Relaxed structures: CaLa on amorphous Al2O3

The learned potential PET-MAD made the oxide and the electrode by melting and quenching. DFT then relaxed the atoms toward forces of 0.1 eV/Å.

A periodic stack of oxide and electrode (Al58Ca15La15O87), relaxed in r2SCAN:
175
Lattice="10.5 0 0 0 10.5 0 0 0 26.8302" pbc="T T T"
O 1.058 6.889 0.028
Al 1.821 3.045 0.138
O 3.535 2.526 0.313
Al 4.891 1.39 0.386
O 6.727 6.858 0.39
Al 8.69 10.265 0.429
O 9.088 8.428 0.552
O 0.355 4.039 0.701
O 2.297 9.748 0.816
Al 5.295 5.934 0.928
O 1.107 1.554 1.027
O 3.638 6.357 1.206
Al 0.15 5.727 1.261
Al 7.673 7.909 1.45
Al 9.432 2.608 1.57
O 7.213 9.565 1.616
O 9.286 0.801 1.748
O 5.631 1.286 1.997
O 7.87 3.428 2.186
O 5.932 5.184 2.352
Al 0.498 0.91 2.567
O 1.254 6.243 2.594
Al 2.266 9.575 2.587
O 9.482 5.496 2.702
Al 2.934 6.648 2.799
Al 6.481 2.581 2.928
Al 7.748 5.184 2.871
Al 6.488 10.464 2.865
O 7.528 7.14 3.039
O 0.507 9.659 3.1
O 10.413 2.497 3.183
O 3.18 8.288 3.204
O 2.331 0.73 3.31
O 7.234 1.246 3.87
O 3.475 5.332 3.862
O 5.22 3.237 3.993
Al 5.282 5.058 4.019
Al 0.128 6.076 3.967
O 6.017 9.364 4.192
O 7.196 4.772 4.509
Al 6.763 7.741 4.512
Al 0.118 3.002 4.847
Al 0.198 9.178 4.804
O 0.822 4.672 4.916
O 5.411 6.663 4.895
O 10.393 7.496 4.856
Al 2.415 0.81 5.059
Al 8.137 1.066 5.356
Al 2.582 4.929 5.371
O 9.269 10.171 5.381
O 4.213 0.957 5.469
Al 4.822 2.644 5.622
O 8.96 2.69 5.571
O 1.212 1.933 5.675
O 1.7 9.772 5.706
Al 5.353 10.084 5.73
Al 7.664 3.913 5.986
O 3.558 3.696 6.143
O 7.491 7.915 6.137
O 6.932 0.153 6.433
O 2.954 6.246 6.447
Al 4.454 7.107 6.358
O 4.284 8.87 6.43
O 6.354 2.824 6.473
Al 8.398 9.374 6.917
O 8.094 5.135 7.104
Al 2.588 9.267 7.298
Al 7.238 6.631 7.416
O 5.475 6.494 7.667
Ca 0.432 1.103 7.791
Ca 3.717 4.844 8.251
Ca 6.649 1.578 8.485
O 7.865 7.041 8.99
Ca 9.148 5.056 9.14
Ca 9.036 8.699 10.008
La 5.817 7.218 10.295
Ca 2.232 8.984 10.421
La 2.852 2.133 10.867
Ca 9.521 1.747 11.506
La 5.689 4.164 11.707
La 1.846 5.31 11.804
La 5.744 0.148 11.894
La 8.74 5.402 12.686
La 7.252 7.987 13.546
La 3.752 7.732 13.613
La 2.793 0.18 13.715
La 0.382 7.855 13.744
La 3.46 3.704 14.409
La 6.682 2.076 14.537
Ca 10.493 3.408 14.83
La 9.082 10.448 14.911
La 6.14 5.451 15.587
Ca 5.525 9.533 16.337
Ca 2.636 6.703 16.919
Ca 1.574 0.135 17.116
Ca 9.17 7.053 17.172
La 4.729 2.776 17.8
Ca 8.241 2.511 17.895
Ca 1.269 3.828 18.195
Al 6.713 5.507 19.014
O 1.933 5.847 19.168
O 6.337 1.911 19.409
O 9.691 7.273 19.424
O 5.211 4.559 19.823
O 6.832 7.243 19.801
Al 3.597 5.451 19.957
O 7.7 4.286 20.11
Al 0.584 6.486 20.183
O 7.978 9.747 20.259
Al 6.767 0.456 20.418
Al 9.45 3.918 20.402
Al 8.412 8.047 20.392
Al 6.273 3.298 20.746
O 4.04 7.074 20.71
Al 5.509 8.06 20.784
O 5.303 9.94 20.945
Ca 0.855 1.327 21.116
O 10.401 5.192 21.336
O 1.321 7.507 21.402
O 2.99 4.973 21.63
O 7.028 1.687 21.73
O 9.536 2.7 21.7
O 4.524 2.343 21.75
Al 4.394 0.537 22.09
O 8.934 7.721 22.109
O 2.662 0.451 22.296
Al 2.868 6.798 22.25
O 6.282 7.515 22.271
O 6.2 4.148 22.401
Al 3.358 3.51 22.581
Al 8.47 1.846 22.783
Al 0.111 7.656 22.837
O 1.593 3.194 22.886
Al 0.614 4.782 22.93
Al 6.026 5.818 22.91
O 3.305 8.414 23.131
O 0.51 9.38 23.183
Al 5.784 2.49 23.293
Al 2.195 9.738 23.445
O 4.377 6.174 23.478
O 1.255 6.319 23.5
Al 7.625 8.015 23.474
O 5.33 0.683 23.628
O 9.913 1.174 23.665
O 7.945 9.819 23.77
O 7.402 2.311 24.09
Al 0.519 2.466 24.148
O 4.298 3.299 24.1
O 7.218 6.319 24.173
Al 4.509 7.736 24.251
Al 9.666 9.928 24.296
O 10.246 4.062 24.396
O 9.56 7.935 24.56
O 5.987 8.559 24.644
Al 6.361 10.275 24.854
O 2.292 10.089 25.164
O 1.409 2.037 25.525
O 7.723 4.231 25.776
Al 6.955 5.737 25.787
O 3.579 7.688 25.783
Al 7.492 2.404 25.859
Al 4.301 3.668 25.853
Al 9.476 4.233 26.03
O 10.142 10.246 26.016
O 7.468 0.509 26.124
O 2.653 4.571 26.121
O 5.774 2.547 26.249
O 5.254 5.179 26.18
Al 9.994 7.479 26.189
Al 3.403 9.371 26.338
Al 1.235 0.441 26.434
O 4.839 10.349 26.374
Al 2.677 6.298 26.482
O 9.118 2.551 26.63
O 9.336 5.904 26.73

A periodic stack of oxide and electrode (Al58Ca15La15O87), relaxed in r2SCAN:
175
Lattice="10.5 0 0 0 10.5 0 0 0 26.3328" pbc="T T T"
O 5.408 1.024 0.089
O 2.512 1.735 0.109
O 7.957 10.266 0.069
O 6.989 7.747 0.316
O 2.224 9.82 0.273
Al 8.547 1.382 0.487
Al 2.212 7.895 0.632
Al 0.376 9.889 0.647
O 0.329 3.113 1.015
O 4.056 8.076 1.033
O 5.364 3.602 1.098
Al 1.419 4.575 1.218
Al 6.738 4.76 1.306
O 2.242 6.268 1.402
O 0.601 8.255 1.517
Al 2.499 0.784 1.569
O 10.36 5.255 1.927
O 0.842 0.446 2.135
O 8.821 1.773 2.117
O 6.13 6.143 2.095
Al 7.205 7.506 2.128
Al 9.583 3.586 2.21
Al 4.246 3.193 2.478
O 7.886 4.194 2.544
Al 10.472 6.909 2.525
O 2.771 4.184 2.554
O 3.662 1.486 2.768
Al 4.408 8.342 2.751
O 6.148 8.676 3.037
Al 2.705 5.896 3.055
O 8.753 7.261 3.061
Al 10.079 1.148 3.207
O 10.331 2.891 3.705
O 4.063 6.819 3.669
O 1.227 6.513 3.822
O 3.563 9.503 3.846
O 5.308 3.683 3.879
Al 7.011 4.27 4.082
O 9.585 0.041 4.385
Al 3.831 0.826 4.539
Al 6.274 9.309 4.715
O 5.755 0.532 4.819
O 6.885 5.944 4.801
Al 8.537 6.844 4.912
O 7.827 2.989 5.052
Al 5.2 6.516 5.06
O 3.106 2.587 5.185
Al 9.572 3.501 5.162
O 9.483 5.285 5.224
O 7.738 8.603 5.381
Al 4.494 3.634 5.526
Al 0.895 6.45 5.572
O 10.037 7.703 5.63
Al 3.319 8.836 5.581
Al 9.352 9.404 5.629
O 5.085 8.234 5.654
Al 6.765 1.701 5.812
O 4.386 5.307 5.981
O 3.277 0.035 6.117
O 2.189 7.655 6.217
O 0.021 2.83 6.43
Al 1.768 3.09 6.38
O 1.567 4.949 6.407
O 5.596 2.78 6.522
O 7.397 0.825 7.177
O 9.724 10.021 7.21
O 2.43 2.264 7.782
Ca 3.165 6.019 7.796
Al 3.07 0.553 7.933
Ca 10.11 4.463 8.031
Ca 0.655 8.594 8.068
Al 8.934 0.784 8.218
Ca 6.405 9.311 8.242
Ca 6.34 2.823 8.638
La 2.508 2.743 10.214
La 3.119 9.08 10.688
La 8.573 5.946 11.043
La 9.207 2.536 11.12
La 1.281 5.796 11.142
La 5.116 0.854 11.211
La 5.013 5.263 11.259
La 8.959 9.666 11.333
La 6.056 8.137 11.93
La 7.04 2.453 13.016
Ca 1.448 0.372 13.5
La 9.846 7.8 13.815
Ca 3.67 3.216 14.171
Ca 3.113 6.902 14.17
Ca 0.061 4.158 14.417
La 6.943 5.353 14.367
La 8.67 0.894 14.883
La 4.89 10.011 14.886
Ca 7.585 8.318 16.923
Ca 5.894 2.205 17.199
Ca 1.273 8.375 17.154
La 1.956 1.442 17.407
Ca 8.927 4.947 17.84
Ca 4.464 6.005 17.84
Al 4.675 9.587 17.877
O 1.461 10.079 18.606
O 7.647 8.864 19.07
O 4.774 2.126 19.261
O 7.338 1.186 19.54
O 2.014 2.704 19.455
O 9.701 3.635 19.611
Al 7.573 7.252 19.842
O 4.904 9.898 19.836
O 9.792 0.884 19.854
Al 8.418 10.133 19.917
Al 8.7 2.26 20.048
Al 3.626 3.138 20.015
O 4.115 4.847 19.975
Al 0.642 10.263 20.091
Al 5.678 0.965 20.171
O 5.687 7.124 20.323
Al 0.783 3.535 20.398
O 9.995 9.016 20.603
Al 4.612 8.468 20.835
O 6.983 4.668 20.918
O 1.582 5.013 20.918
Al 5.489 5.455 20.884
Ca 10.427 6.627 20.917
O 2.977 8.129 21.358
O 8.091 7.557 21.646
O 7.867 10.129 21.619
O 1.478 0.034 21.656
O 8.327 2.454 21.809
O 5.768 1.456 21.922
O 3.564 3.098 21.857
O 0.616 2.771 22.034
Al 3.025 4.875 21.957
Al 8.112 4.224 22.12
O 9.661 5.007 22.292
Al 9.251 9.038 22.299
O 5.415 8.823 22.444
Al 1.893 8.943 22.431
Al 7.445 1.072 22.521
O 4.686 5.452 22.5
Al 0.652 1.176 22.774
Al 6.946 7.999 22.922
O 0.371 8.07 22.898
Al 4.602 2.26 23.044
O 9.792 0.138 23.214
Al 0.411 4.184 23.177
O 2.026 5.038 23.454
O 7.367 4.325 23.715
Al 4.436 9.59 23.681
O 8.258 8.683 23.947
O 2.701 9.41 23.926
O 4.164 0.831 23.985
Al 5.652 5.155 24.027
O 6.582 6.748 24.131
O 7.28 0.629 24.19
O 1.495 1.55 24.25
O 5.108 3.363 24.42
O 10.117 3.506 24.649
Al 0.232 7.576 24.653
Al 9.033 10.178 24.821
O 9.532 6.368 24.963
Al 2.674 0.501 25.082
Al 8.466 4.072 25.1
Al 2.672 5.585 25.058
O 5.32 9.053 25.107
O 4.439 6.027 25.267
O 1.833 7.148 25.341
Al 7.925 6.882 25.352
O 10.297 9.053 25.495
Al 6.397 10.405 25.599
Al 0.923 2.554 25.748
O 1.979 4.248 25.913
O 10.096 0.949 26.024
Al 5.753 2.628 25.971
O 7.64 2.717 26.037
Al 5.222 7.518 26.071
O 7.581 5.235 26.162

A periodic stack of oxide and electrode (Al58Ca15La15O87), relaxed in r2SCAN:
175
Lattice="10.5 0 0 0 10.5 0 0 0 27.3102" pbc="T T T"
O 8.599 8.322 0.217
O 0.805 0.846 0.545
O 6.312 10.449 0.456
O 8.415 1.793 0.552
O 5.982 7.356 0.578
Al 6.725 5.826 0.892
Al 6.892 8.804 0.856
Al 9.671 7.123 1.032
Al 3.704 5.97 1.292
Al 2.412 1.172 1.443
Al 9.969 1.887 1.414
O 5.238 4.929 1.479
Al 2.269 8.567 1.549
Al 7.398 0.828 1.827
O 8.213 6.339 1.913
O 0.728 7.627 1.858
O 3.422 2.542 2.065
O 2.417 5.164 2.165
O 6.312 2.125 2.313
O 3.538 7.52 2.318
O 2.705 10.086 2.305
Al 5.048 3.277 2.365
O 7.223 9.457 2.483
O 9.179 0.695 2.572
O 1.361 1.494 3.02
Al 1.361 6.258 2.986
O 10.31 5.568 3.355
Al 2.688 3.011 3.614
Al 8.62 5.959 3.575
Al 10.153 3.712 3.669
Al 10.339 0.876 3.824
O 4.367 3.886 3.92
Al 2.422 0.115 4.017
Al 3.815 7.715 4.161
Al 7.164 8.927 4.152
O 8.422 4.387 4.37
O 1.93 7.177 4.395
O 1.442 3.944 4.519
O 5.671 7.991 4.48
O 8.219 7.369 4.553
O 3.127 1.596 4.692
O 10.012 2.242 4.831
O 3.444 9.379 4.841
O 0.765 10.178 4.756
O 7.617 10.28 5.148
O 4.106 6.367 5.441
Al 4.636 4.655 5.453
O 5.701 2.011 5.95
Al 7.788 4.208 6.036
O 6.243 5.146 6.016
Al 5.649 7.124 6.083
Al 1.348 7.207 6.053
Al 4.026 1.916 6.16
Al 7.032 0.982 6.293
Al 1.783 4.124 6.252
Al 8.638 7.137 6.29
O 10.192 7.943 6.279
Al 0.385 9.599 6.408
O 3.495 3.652 6.452
Al 9.926 2.103 6.568
Al 3.483 9.525 6.629
O 8.187 2.526 6.679
O 8.774 5.466 6.935
O 1.529 5.732 6.949
O 1.919 8.713 6.905
O 7.125 7.642 7.065
O 4.765 8.431 7.143
O 10.195 0.475 7.221
O 3.359 0.671 7.226
O 0.711 3.118 7.24
O 6.841 0.016 7.783
Al 6.215 8.898 8.278
Ca 10.496 4.924 8.636
Ca 2.005 1.592 8.9
Ca 7.328 6.107 8.945
Ca 8.676 0.357 9.033
La 3.457 6.748 8.95
La 5.264 0.044 10.9
La 5.911 3.865 11.413
La 5.165 7.559 11.434
La 1.362 8.762 11.453
Ca 9.772 2.265 11.907
La 2.352 5.217 11.906
La 8.402 8.881 11.983
La 9.535 5.915 12.206
La 3.477 2.135 12.598
La 6.504 1.076 13.907
La 3.96 9.33 14.5
La 4.497 5.305 14.665
La 0.92 7.095 14.729
Ca 0.237 0.16 14.788
La 1.275 3.637 15.039
Ca 7.467 7.822 15.184
Ca 8.179 4.061 15.288
Ca 4.108 1.983 16.67
Ca 7.966 0.649 17.187
La 2.726 5.773 17.955
Ca 9.605 6.47 18.092
Ca 5.471 8.635 18.22
Ca 1.815 9.415 18.279
Ca 0.139 2.544 18.521
Ca 6.329 4.709 18.579
O 8.95 1.177 19.223
Al 8.359 9.836 19.893
O 6.534 3.081 20.188
O 3.117 5.728 20.324
O 10.162 9.365 20.304
O 2.271 10.358 20.317
Al 7.966 2.073 20.384
O 9.792 6.307 20.361
O 6.994 5.878 20.467
Al 3.156 7.547 20.46
O 5.575 8.647 20.542
O 4.671 0.992 20.714
Al 8.553 5.117 20.888
O 7.378 0.492 21.033
O 0.952 1.803 20.957
Al 2.911 1.347 21.065
Al 5.172 2.632 21.147
O 3.441 3.144 21.107
O 9.102 3.328 21.134
Al 0.729 10.477 21.11
Al 6.677 7.441 21.206
Al 9.786 7.843 21.214
O 8.133 8.398 21.307
Al 5.77 10.238 21.306
Al 2.847 4.723 21.706
Al 0.185 3.047 21.928
O 1.053 4.634 22.149
O 3.297 7.662 22.191
O 8.7 5.507 22.688
O 0.086 7.496 22.8
O 0.565 10.111 22.827
O 2.952 1.11 22.883
O 5.472 2.54 22.886
O 6.161 7.062 22.899
O 5.398 10.18 23.007
O 3.931 5.13 23.137
Al 10.454 5.753 23.117
Al 4.374 6.915 23.288
O 0.35 2.378 23.522
Al 1.479 0.802 23.796
Al 4.544 1.191 23.76
Al 7.359 6.043 23.809
Al 5.012 3.889 23.989
Al 0.804 8.63 24.04
O 6.362 4.819 24.455
Al 5.614 9.31 24.55
O 0.099 5.054 24.731
O 3.92 2.737 24.798
O 4.404 7.939 24.802
O 2.055 9.728 24.798
O 1.619 7.168 24.968
Al 0.31 3.19 25.116
O 8.448 6.661 25.118
O 7.175 9.055 25.157
O 4.868 0.246 25.283
O 1.333 1.497 25.486
O 10.212 9.207 25.46
Al 8.626 8.401 25.727
O 9.199 3.381 25.833
Al 2.925 8.016 25.834
Al 9.104 5.221 26.032
Al 2.775 2.486 26.072
Al 1.408 5.744 26.129
O 1.72 3.913 26.151
Al 1.105 10.268 26.346
O 6.128 2.48 26.458
Al 5.278 1.028 26.809
Al 7.709 3.007 26.807
O 2.948 6.442 26.992
O 7.686 4.805 27.137
O 10.338 6.031 27.093
O 3.48 1.353 27.228
O 2.229 9.035 27.166

A periodic stack of oxide and electrode (Al58Ca15La15O87), relaxed in r2SCAN:
175
Lattice="10.5 0 0 0 10.5 0 0 0 26.7044" pbc="T T T"
O 5.673 6.235 0.185
Al 7.462 6.615 0.245
O 5.372 2.868 0.287
O 8.277 2.389 0.527
Al 4.898 4.661 0.518
O 6.381 8.563 0.93
O 4.441 0.41 1.071
O 3.216 4.987 1.055
O 3.406 8.257 1.072
O 1.222 3.552 1.244
O 0.344 6.205 1.169
Al 2.74 9.978 1.175
Al 0.623 1.945 1.303
Al 6.813 2.863 1.328
Al 1.705 7.463 1.258
Al 4.987 7.507 1.337
Al 8.355 0.7 1.587
O 8.229 7.003 1.765
O 2.087 1.043 1.889
O 1.109 9.074 1.872
O 6.255 4.375 1.987
O 6.84 1.398 2.347
O 9.849 1.415 2.439
Al 1.857 4.837 2.369
O 8.602 9.607 2.388
Al 5.372 0.459 2.589
Al 7.236 8.347 2.646
Al 9.576 6.058 2.658
O 2.271 6.643 2.833
O 5.665 6.884 2.824
Al 10.192 9.105 3.083
O 5.795 9.425 3.192
Al 2.749 1.939 3.277
O 2.973 3.69 3.31
O 0.326 4.851 3.437
Al 6.457 5.425 3.432
O 9.962 7.485 3.685
O 4.304 1.23 3.765
O 8.179 5.582 3.898
Al 10.193 1.283 4.161
O 1.397 1.695 4.373
Al 2.612 7.163 4.496
O 7.371 8.054 4.492
O 10.193 10.086 4.611
O 5.397 4.701 4.735
Al 3.684 4.241 4.845
O 3.988 8.232 4.927
Al 5.731 8.752 4.875
Al 8.777 7.033 5.044
O 8.948 2.047 5.225
Al 0.709 4.903 5.16
O 2.462 5.487 5.201
Al 4.672 1.271 5.603
O 6.054 10.482 5.606
O 1.647 8.058 5.701
O 3.524 2.735 5.768
Al 7.436 1.16 5.895
O 10.062 5.957 5.967
Al 1.999 1.797 6.094
O 6.162 2.382 6.099
O 3.185 0.308 6.234
O 0.836 3.458 6.203
O 9.244 8.193 6.434
Al 6.064 4.217 6.451
Al 3.162 8.93 6.506
Al 10.034 9.894 6.509
Al 9.911 2.462 6.728
O 0.492 1.036 6.823
O 8.461 0.235 6.99
Al 0.426 7.431 6.974
La 7.093 8.892 7.747
O 0.567 9.131 7.812
O 9.344 3.307 8.095
Ca 8.604 5.449 8.125
La 5.061 6.708 8.176
Ca 1.25 4.32 8.453
Ca 1.676 0.275 8.846
La 4.658 3.272 9.533
La 1.66 7.475 9.814
Ca 8.502 2.41 9.976
Ca 4.886 9.653 11.161
Ca 8.672 9.214 11.539
La 1.851 2.607 11.723
La 6.539 5.931 11.656
La 9.999 5.582 11.968
La 3.387 5.713 11.975
La 5.298 2.544 12.905
Ca 1.649 9.206 13.243
La 9.459 1.917 13.562
La 1.39 4.618 14.513
La 6.863 0.341 14.658
La 5.194 7.602 14.906
Ca 7.528 4.345 15.174
Ca 9.101 7.744 15.222
Ca 3.192 1.03 15.871
La 4.011 4.718 16.194
Ca 1.842 7.639 16.71
Ca 9.972 0.391 17.057
Ca 10.349 4.483 17.701
Ca 6.253 1.993 18.059
La 6.864 6.585 18.523
Al 9.862 7.938 18.888
O 8.694 5.316 18.954
Ca 4.26 9.234 19.065
O 10.319 0.546 19.333
O 7.729 1.883 19.801
O 8.375 8.031 19.884
O 0.815 8.291 20.007
O 2.666 0.077 20.08
Al 3.674 1.679 20.172
Al 9.421 1.739 20.241
O 10.262 3.35 20.21
Al 0.976 10.069 20.186
O 5.156 2.953 20.409
O 5.689 7.923 20.358
Al 9.207 4.849 20.541
O 0.65 5.69 20.712
O 2.712 3.193 20.761
Al 6.779 2.71 21.015
Al 1.222 4.024 21.07
Al 1.817 7.109 21.1
Al 4.186 4.281 21.234
Al 7.228 8.443 21.159
O 3.192 5.826 21.253
O 3.27 8.294 21.274
O 7.781 4.061 21.37
O 5.627 5.482 21.362
Al 4.587 6.991 21.577
O 9.406 1.252 21.927
O 8.954 6 21.897
O 7.226 9.932 21.937
O 3.941 0.921 22.026
Al 2.888 9.952 21.964
O 1.079 10.246 21.961
Al 7.214 5.565 22.243
O 6.565 1.946 22.64
O 7.007 7.38 22.597
Al 7.88 0.753 22.738
O 0.648 4.274 22.747
Al 10.454 5.978 22.783
O 1.12 7.309 22.857
O 4.43 3.661 22.98
Al 4.85 1.92 23.146
Al 10.496 0.482 23.21
O 4.754 6.697 23.596
O 3.024 9.22 23.666
O 0.979 1.817 23.985
O 6.829 5.028 24.02
Al 4.902 4.973 24.1
O 8.817 0.59 24.202
Al 6.235 7.588 24.153
Al 0.369 3.442 24.258
Al 1.484 8.359 24.317
O 9.733 5.864 24.403
O 0.63 9.889 24.526
O 4.663 1.106 24.75
O 9.159 3.163 24.75
Al 8.394 4.752 24.877
Al 4.059 9.907 24.853
O 5.617 9.118 24.953
Al 1.435 0.821 25.421
O 7.518 7.655 25.449
O 1.066 4.511 25.504
O 4.079 4.505 25.547
Al 8.889 1.531 25.738
O 1.27 7.395 25.85
O 2.624 2.232 26.117
Al 0.088 5.976 26.053
Al 6.996 9.229 26.145
O 2.742 10.214 26.068
Al 4.247 1.637 26.442
O 0.065 1.261 26.485
Al 2.425 3.974 26.473
O 8.575 5.331 26.502
O 7.962 0.085 26.597

A periodic stack of oxide and electrode (Al58Ca15La15O87), relaxed in r2SCAN:
175
Lattice="10.5 0 0 0 10.5 0 0 0 25.9071" pbc="T T T"
O 10.254 9.677 0.056
O 7.743 7.938 0.228
Al 10.041 2.807 0.523
O 2.058 5.391 0.535
Al 0.408 5.824 0.736
O 7.163 5.123 0.762
O 4.413 1.205 1.233
O 1.369 2.699 1.202
O 4.264 4.091 1.228
O 10.031 4.419 1.448
O 9.244 1.434 1.487
O 2.669 9.012 1.475
O 6.694 2.709 1.624
Al 5.114 9.922 1.567
Al 10.117 10.357 1.7
O 6.884 10.279 1.771
Al 2.915 4.941 1.983
O 0.452 7.135 1.976
O 5.684 8.13 2.012
Al 7.478 8.528 1.957
Al 4.967 2.672 2.071
Al 7.611 1.32 2.219
O 1.093 0.482 2.335
Al 7.29 5.328 2.51
Al 2.006 7.761 2.501
O 9.189 9.079 2.521
O 3.266 6.559 2.703
O 8.027 6.921 2.762
Al 1.53 2.256 2.923
Al 2.567 10.268 3.042
Al 9.891 4.181 3.2
Al 4.905 7.08 3.184
O 4.346 10.034 3.209
Al 9.655 7.391 3.278
O 2.226 4.078 3.392
O 5.774 5.548 3.386
O 8.154 4.083 3.457
O 4.948 2.917 3.758
O 0.084 2.702 3.872
O 10.195 5.694 3.933
O 1.717 8.869 3.885
O 2.553 1.306 4.012
O 7.682 1.455 3.99
Al 5.227 4.341 4.656
O 4.732 7.875 4.753
Al 5.072 9.63 4.779
Al 7.746 3.025 4.853
O 6.821 9.45 4.912
O 9.893 0.067 5.036
O 9.96 7.809 5.074
Al 2.454 4.548 5.173
O 3.99 5.44 5.321
Al 0.561 9.196 5.261
Al 7.96 0.22 5.362
Al 10.342 1.763 5.413
Al 2.89 1.475 5.739
O 6.57 3.999 5.736
Al 10.149 6.03 5.659
O 3.918 10.459 5.908
O 9.001 2.694 6.031
O 3.086 3.176 6.051
O 1.227 5.396 6.16
Al 4.593 6.863 6.202
O 1.208 1.515 6.477
O 8.651 5.838 6.479
Ca 7.849 7.997 6.715
O 1.468 9.137 6.75
O 6.098 6.521 7.008
Al 7.186 5.044 7.219
O 3.703 7.799 7.351
Al 3.225 9.559 7.414
Ca 1.847 3.379 8.028
La 7.528 1.751 8.191
Ca 1.625 7.08 8.156
Ca 0.483 0.074 8.291
Ca 5.114 7.585 9.317
La 5.245 4.013 10.04
La 3.879 0.669 10.225
Ca 8.941 5.142 10.151
La 8.989 8.907 11.011
La 2.236 5.356 11.418
La 0.459 2.009 11.553
Ca 7.333 1.659 11.883
La 2.061 8.948 11.881
La 3.18 2.023 12.937
La 5.716 5.384 13.14
Ca 5.679 9.086 13.478
La 9.342 4.328 13.95
La 9.779 7.678 14.345
La 10.095 0.476 14.392
La 2.382 5.288 14.752
Ca 6.26 2.281 15.224
Ca 2.726 1.782 16.783
La 6.65 5.754 16.855
Ca 3.41 8.267 16.922
Ca 7.106 9.586 16.948
La 0.207 5.869 17.512
Ca 9.471 2.447 17.657
Al 3.407 4.654 17.729
Ca 0.036 9.391 18.352
O 4.868 5.19 18.629
O 3.167 3.024 18.809
Ca 5.579 2.803 18.886
O 3.718 8.214 19.234
O 8.566 1.244 19.269
Al 8.236 4.943 19.39
O 6.8 9.351 19.445
O 1.293 6.58 19.662
O 0.356 2.657 19.789
Al 7.723 7.674 19.822
O 9.507 7.958 19.785
Al 5.165 8.772 20.044
Al 2.096 2.595 20.137
O 6.76 4.278 20.076
Al 7.322 0.419 20.191
O 0.574 10.49 20.227
Al 5.434 5.507 20.327
Al 2.767 7.2 20.329
Al 9.836 1.206 20.584
O 5.917 1.368 20.583
O 9.634 5.104 20.609
O 5.917 7.227 20.567
Al 10.374 6.738 20.681
O 3.687 5.807 21.019
O 2.837 1.175 21.06
O 8.557 0.031 21.405
Al 1.817 10.227 21.386
Al 0.044 3.803 21.471
O 1.86 3.81 21.509
O 4.77 9.752 21.455
O 2.157 8.43 21.552
Al 4.532 1.245 21.697
O 7.897 7.824 21.769
O 10.002 2.219 22.046
O 4.541 3.118 22.124
Al 3.339 4.492 22.178
O 5.974 5.287 22.192
O 0.218 6.817 22.461
Al 6.587 6.878 22.502
Al 8.443 9.284 22.597
Al 6.104 3.686 22.877
O 7.448 2.55 23.004
O 1.053 10.109 23.023
Al 1.119 8.282 23.072
Al 5.25 9.536 23.142
O 9.864 4.384 23.17
O 5.18 7.769 23.3
O 4.643 0.691 23.454
O 6.961 9.853 23.455
Al 9.296 2.702 23.643
Al 9.502 6.029 23.63
O 9.637 8.637 23.732
O 3.399 5.238 23.801
Al 7.345 1.019 23.941
O 7.694 6.365 23.955
O 9.07 0.824 24.079
Al 3.914 6.904 24.22
O 2.495 8.062 24.417
Al 0.24 0.308 24.5
O 5.851 4.008 24.644
O 0.418 2.211 24.854
O 3.562 2.682 25.044
Al 4.68 1.173 25.247
O 2.017 0.351 25.31
O 6.415 1.572 25.296
O 8.682 3.219 25.339
Al 4.225 4.44 25.299
O 10.084 6.582 25.279
Al 9.337 8.246 25.418
O 4.962 6.314 25.51
Al 6.783 6.448 25.55
Al 2.037 2.089 25.609
O 4.582 9.772 25.639
Al 2.841 9.357 25.667
Al 7.008 3.355 25.862
